Relaxed structures from a DFT study of pyridine adsorbed on bare Cu2O(111)

They can include metastable forms and reference structures, such as a clean host or a free molecule. Learned potentials proposed many of the starting structures, and made any amorphous part.

A slab (C5Cu64H5NO32), relaxed in r2SCAN+rVV10 with the first 48 atoms held:
107
Lattice="11.9648 0 0 -5.9824 10.3618 0 0 0 30" pbc="T T F"
O 3.5 1.739 5
O 9.482 1.739 5
O 0.509 6.92 5
O 6.491 6.92 5
Cu -1.04 2.603 5.627
Cu 4.942 2.603 5.627
Cu -4.031 7.784 5.627
Cu 1.951 7.784 5.627
Cu 3.378 0.077 5.687
Cu 9.361 0.077 5.687
Cu 2.124 2.662 5.716
Cu 8.107 2.662 5.716
Cu 0.387 5.258 5.687
Cu 6.369 5.258 5.687
Cu -0.867 7.843 5.716
Cu 5.116 7.843 5.716
O 0.505 3.472 6.111
O 6.487 3.472 6.111
O -2.486 8.653 6.111
O 3.496 8.653 6.111
Cu -2.011 4.684 6.224
Cu 3.971 4.684 6.224
Cu -5.002 9.865 6.224
Cu 0.98 9.865 6.224
O -0.15 0.395 7.472
O 5.833 0.395 7.472
O -3.141 5.576 7.472
O 2.841 5.576 7.472
Cu 0.05 3.676 7.914
Cu 6.032 3.676 7.914
Cu -2.941 8.857 7.914
Cu 3.041 8.857 7.914
Cu 1.334 1.229 8.211
Cu 4.325 1.218 8.158
Cu 7.316 1.229 8.211
Cu 10.307 1.218 8.158
Cu -1.658 6.41 8.211
Cu 1.334 6.399 8.158
Cu 4.325 6.41 8.211
Cu 7.316 6.399 8.158
Cu 2.772 3.872 8.253
Cu 8.754 3.872 8.253
Cu -0.219 9.053 8.253
Cu 5.763 9.053 8.253
O 2.842 2.11 8.836
O 8.824 2.11 8.836
O -0.149 7.291 8.836
O 5.833 7.291 8.836
O -0.321 3.664 9.734
O 5.762 3.913 9.742
O -3.182 9.118 9.735
O 2.776 8.928 9.753
Cu -1.73 4.722 10.311
Cu 4.176 4.68 10.323
Cu 1.301 9.916 10.293
Cu 5.815 2.201 10.442
Cu 1.167 4.512 10.437
Cu 7.271 4.794 10.364
Cu 2.705 7.19 10.396
Cu -3.159 7.399 10.426
Cu -1.682 10 10.383
Cu -0.267 1.963 10.481
Cu 4.269 9.745 10.49
Cu -4.696 9.877 10.493
Cu 8.739 1.84 10.657
Cu 2.88 2.139 10.669
Cu -0.201 7.035 10.66
Cu 5.938 7.286 10.668
O 5.826 0.464 11.038
O 2.626 5.457 11.044
O -3.187 5.657 11.018
O 11.713 0.257 11.228
O 8.603 1.485 12.48
O 2.956 2.22 12.51
Cu 8.957 4.462 12.469
O -0.257 6.722 12.491
O 6.069 7.269 12.513
Cu 0.14 9.634 12.479
Cu 3.66 5.484 12.628
Cu -4.333 8.243 12.726
Cu 3.04 0.395 12.79
Cu 1.218 2.781 12.771
Cu 10.125 2.415 12.939
Cu 7.303 2.724 12.896
Cu 4.509 3.139 12.893
Cu -0.467 4.93 12.864
Cu 6.059 5.475 12.947
Cu 4.345 7.84 12.875
Cu -1.571 7.959 12.854
Cu 2.625 10.05 12.903
Cu 1.3 7.588 12.975
Cu -0.057 0.113 13.059
O -2.87 9.064 13.408
O -0.365 3.255 13.531
O 6.041 3.798 13.598
O 2.787 8.388 13.6
H 6.087 8.257 14.87
N -5.921 10.324 14.931
H 0.02 2.014 15.187
C 6.13 9.12 15.525
C 0.107 1.065 15.705
C 6.27 8.975 16.893
C 0.249 0.99 17.08
H 6.336 7.981 17.314
H 0.283 1.906 17.655
C -5.638 10.109 17.689
H -5.525 10.026 18.762

A slab (C5Cu64H5NO32), relaxed in r2SCAN+rVV10 with the first 48 atoms held:
107
Lattice="11.9648 0 0 -5.9824 10.3618 0 0 0 30" pbc="T T F"
O 3.5 1.739 5
O 9.482 1.739 5
O 0.509 6.92 5
O 6.491 6.92 5
Cu -1.04 2.603 5.627
Cu 4.942 2.603 5.627
Cu -4.031 7.784 5.627
Cu 1.951 7.784 5.627
Cu 3.378 0.077 5.687
Cu 9.361 0.077 5.687
Cu 2.124 2.662 5.716
Cu 8.107 2.662 5.716
Cu 0.387 5.258 5.687
Cu 6.369 5.258 5.687
Cu -0.867 7.843 5.716
Cu 5.116 7.843 5.716
O 0.505 3.472 6.111
O 6.487 3.472 6.111
O -2.486 8.653 6.111
O 3.496 8.653 6.111
Cu -2.011 4.684 6.224
Cu 3.971 4.684 6.224
Cu -5.002 9.865 6.224
Cu 0.98 9.865 6.224
O -0.15 0.395 7.472
O 5.833 0.395 7.472
O -3.141 5.576 7.472
O 2.841 5.576 7.472
Cu 0.05 3.676 7.914
Cu 6.032 3.676 7.914
Cu -2.941 8.857 7.914
Cu 3.041 8.857 7.914
Cu 1.334 1.229 8.211
Cu 4.325 1.218 8.158
Cu 7.316 1.229 8.211
Cu 10.307 1.218 8.158
Cu -1.658 6.41 8.211
Cu 1.334 6.399 8.158
Cu 4.325 6.41 8.211
Cu 7.316 6.399 8.158
Cu 2.772 3.872 8.253
Cu 8.754 3.872 8.253
Cu -0.219 9.053 8.253
Cu 5.763 9.053 8.253
O 2.842 2.11 8.836
O 8.824 2.11 8.836
O -0.149 7.291 8.836
O 5.833 7.291 8.836
O -0.31 3.608 9.738
O 5.766 3.906 9.745
O -3.233 9.129 9.732
O 2.828 8.939 9.76
Cu -1.712 4.689 10.297
Cu 4.175 4.677 10.312
Cu 1.328 9.909 10.272
Cu 5.815 2.187 10.431
Cu 1.171 4.488 10.426
Cu 7.277 4.797 10.352
Cu 2.722 7.192 10.384
Cu -3.174 7.403 10.409
Cu -1.708 9.989 10.354
Cu -0.27 1.916 10.527
Cu -4.731 9.887 10.541
Cu 4.305 9.735 10.574
Cu 8.725 1.834 10.656
Cu 2.896 2.144 10.666
Cu -0.212 7.009 10.651
Cu 5.946 7.286 10.665
O 5.817 0.434 10.991
O 2.621 5.454 11.028
O -3.164 5.653 10.983
O 11.716 0.252 11.381
Cu 8.925 4.454 12.437
Cu 0.122 9.585 12.416
O 8.563 1.468 12.475
O 2.984 2.206 12.507
O -0.288 6.663 12.472
O 6.098 7.27 12.506
Cu 3.673 5.473 12.606
Cu 3.054 0.373 12.758
Cu 1.238 2.737 12.777
Cu -0.477 4.873 12.839
Cu 4.366 7.819 12.845
Cu -1.572 7.918 12.842
Cu -4.312 8.242 12.752
Cu 10.088 2.407 12.908
Cu 7.288 2.719 12.915
Cu 4.525 3.139 12.903
Cu 1.274 7.534 12.916
Cu 2.581 10.025 12.874
Cu 6.074 5.481 12.955
Cu 0.346 0.117 13.189
O -2.828 9.055 13.418
O -0.367 3.197 13.484
O 2.767 8.335 13.503
O 6.043 3.811 13.617
H -0.375 1.685 15.081
H 1.778 0.386 15.202
C 11.578 0.605 15.192
C -5.162 10.239 15.222
N 10.37 0.047 15.446
C 6.738 8.862 15.538
H -4.313 8.283 15.594
C 5.507 8.304 15.806
C 4.365 9.12 15.754
H 3.389 8.697 15.963
H 5.41 7.257 16.067
